Relaxed crystal structures

CsNiO2 (C2/c), relaxed in r2SCAN:
{"group": "C2/c", "cell": {"a": 6.978, "b": 9.916, "c": 5.316, "beta": 106.81}, "sites": [["Cs", "4e", 0, 0.3403, 0.25], ["Ni", "4a", 0, 0, 0], ["O", "8f", 0.1797, 0.0228, 0.3105]]}

K3NiSiO5 (Pc), relaxed in r2SCAN:
{"group": "Pc", "cell": {"a": 6.423, "b": 11.131, "c": 5.195, "beta": 110.43}, "sites": [["K", "2a", 0.915, 0.6252, 0.75], ["K", "2a", 0.3102, 0.7716, 0.3701], ["K", "2a", 0.6151, 0.1181, 0.5337], ["Ni", "2a", 0.41, 0.5051, 0.0238], ["Si", "2a", 1.0002, 0.0843, 0.1836], ["O", "2a", 0.0376, 0.0338, 0.8962], ["O", "2a", 0.1896, 0.1819, 0.3183], ["O", "2a", 0.7453, 0.1288, 0.0967], ["O", "2a", 0.2106, 0.5313, 0.1989], ["O", "2a", 0.6103, 0.5202, 0.3525]]}

CsNiO (Cmcm), relaxed in r2SCAN:
{"group": "Cmcm", "cell": {"a": 6.065, "b": 10.364, "c": 4.796}, "sites": [["Cs", "4c", 0, 0.6802, 0.25], ["Ni", "4a", 0, 0, 0], ["O", "4c", 0, 0.1263, 0.25]]}

K3NiOTe (P21/m), relaxed in r2SCAN:
{"group": "P2_1/m", "cell": {"a": 9.244, "b": 4.944, "c": 9.01, "beta": 118.81}, "sites": [["K", "2e", 0.3656, 0.25, 0.2891], ["K", "2e", 0.6969, 0.25, 0.0684], ["K", "2e", 0.9104, 0.25, 0.6144], ["Ni", "2a", 0, 0, 0], ["Te", "2e", 0.3273, 0.25, 0.6707], ["O", "2e", 0.8521, 0.25, 0.8788]]}

K3NiOTe (P21), relaxed in r2SCAN:
{"group": "P2_1", "cell": {"a": 8.985, "b": 4.974, "c": 9.242, "beta": 118.61}, "sites": [["K", "2a", 0.068, -0.0001, 0.1969], ["K", "2a", 0.29, 0.017, 0.8682], ["K", "2a", 0.3856, 0.5, 0.59], ["Ni", "2a", 0.0011, 0.7014, 0.5016], ["O", "2a", 0.1203, 0.4486, 0.6469], ["Te", "2a", 0.3294, 0.5034, 0.1732]]}

K5NiOTe2 (P21), relaxed in r2SCAN:
{"group": "P2_1", "cell": {"a": 9.032, "b": 5.091, "c": 14.104, "beta": 108.85}, "sites": [["K", "2a", 0.3075, 0.25, 0.1761], ["K", "2a", 0.6889, 0.253, 0.0583], ["K", "2a", 0.0039, 0.2141, 0.772], ["K", "2a", 0.8113, 0.2255, 0.4033], ["K", "2a", 0.4535, 0.7278, 0.3952], ["Te", "2a", 0.2024, 0.2239, 0.405], ["Te", "2a", 0.5901, 0.7501, 0.1969], ["Ni", "2a", -0.001, 0.086, 0.0006], ["O", "2a", 0.9951, 0.3388, 0.0866]]}

RbNiO (Cmcm), relaxed in r2SCAN:
{"group": "Cmcm", "cell": {"a": 5.67, "b": 10.07, "c": 4.757}, "sites": [["Rb", "4c", 0, 0.6866, 0.25], ["Ni", "4a", 0, 0, 0], ["O", "4c", 0, 0.1311, 0.25]]}

FrNiO (Cmcm), relaxed in r2SCAN:
{"group": "Cmcm", "cell": {"a": 6.244, "b": 10.465, "c": 4.818}, "sites": [["Fr", "4c", 0, 0.6782, 0.25], ["Ni", "4a", 0, 0, 0], ["O", "4c", 0, 0.1247, 0.25]]}

K3NiSiO5 (C2/m), relaxed in r2SCAN:
{"group": "C2/m", "cell": {"a": 10.516, "b": 5.912, "c": 11.802, "beta": 104.34}, "sites": [["K", "4i", 0.6103, 0, 0.4193], ["K", "4i", 0.8848, 0, 0.3437], ["K", "4i", 0.4311, 0, 0.1386], ["Ni", "4i", 0.0659, 0, 0.1121], ["Si", "4i", 0.1999, 0, 0.3224], ["O", "4g", 0, 0.1981, 0], ["O", "8j", 0.1314, 0.2064, 0.2289], ["O", "4i", 0.1445, 0, 0.4372], ["O", "4i", 0.3568, 0, 0.3456]]}

K3NiSiO5 (P-1), relaxed in r2SCAN:
{"group": "P-1", "cell": {"a": 5.363, "b": 6.656, "c": 9.565, "alpha": 81.22, "beta": 74.11, "gamma": 89.51}, "sites": [["K", "2i", 0.0675, 0.3077, 0.3774], ["K", "2i", 0.2924, 0.3626, 0.9294], ["K", "2i", 0.3051, 0.8957, 0.8753], ["Ni", "2i", 0.4711, 0.1483, 0.5831], ["Si", "2i", 0.1294, 0.7845, 0.2293], ["O", "2i", 0.1852, 0.0193, 0.1497], ["O", "2i", 0.1877, 0.263, 0.6871], ["O", "2i", 0.1911, 0.6259, 0.1106], ["O", "2i", 0.2809, 0.9972, 0.506], ["O", "2i", 0.3016, 0.7098, 0.3462]]}

CsNiO2 (C2/c), relaxed in r2SCAN:
{"group": "C2/c", "cell": {"a": 7.577, "b": 7.578, "c": 12.794, "beta": 106.48}, "sites": [["Cs", "8f", 0.2811, 0.1315, 0.3175], ["Ni", "8f", 0.1256, 0.1251, 0.001], ["O", "8f", 0.0501, 0.0029, 0.0984], ["O", "8f", 0.3017, 0.2546, 0.0982]]}
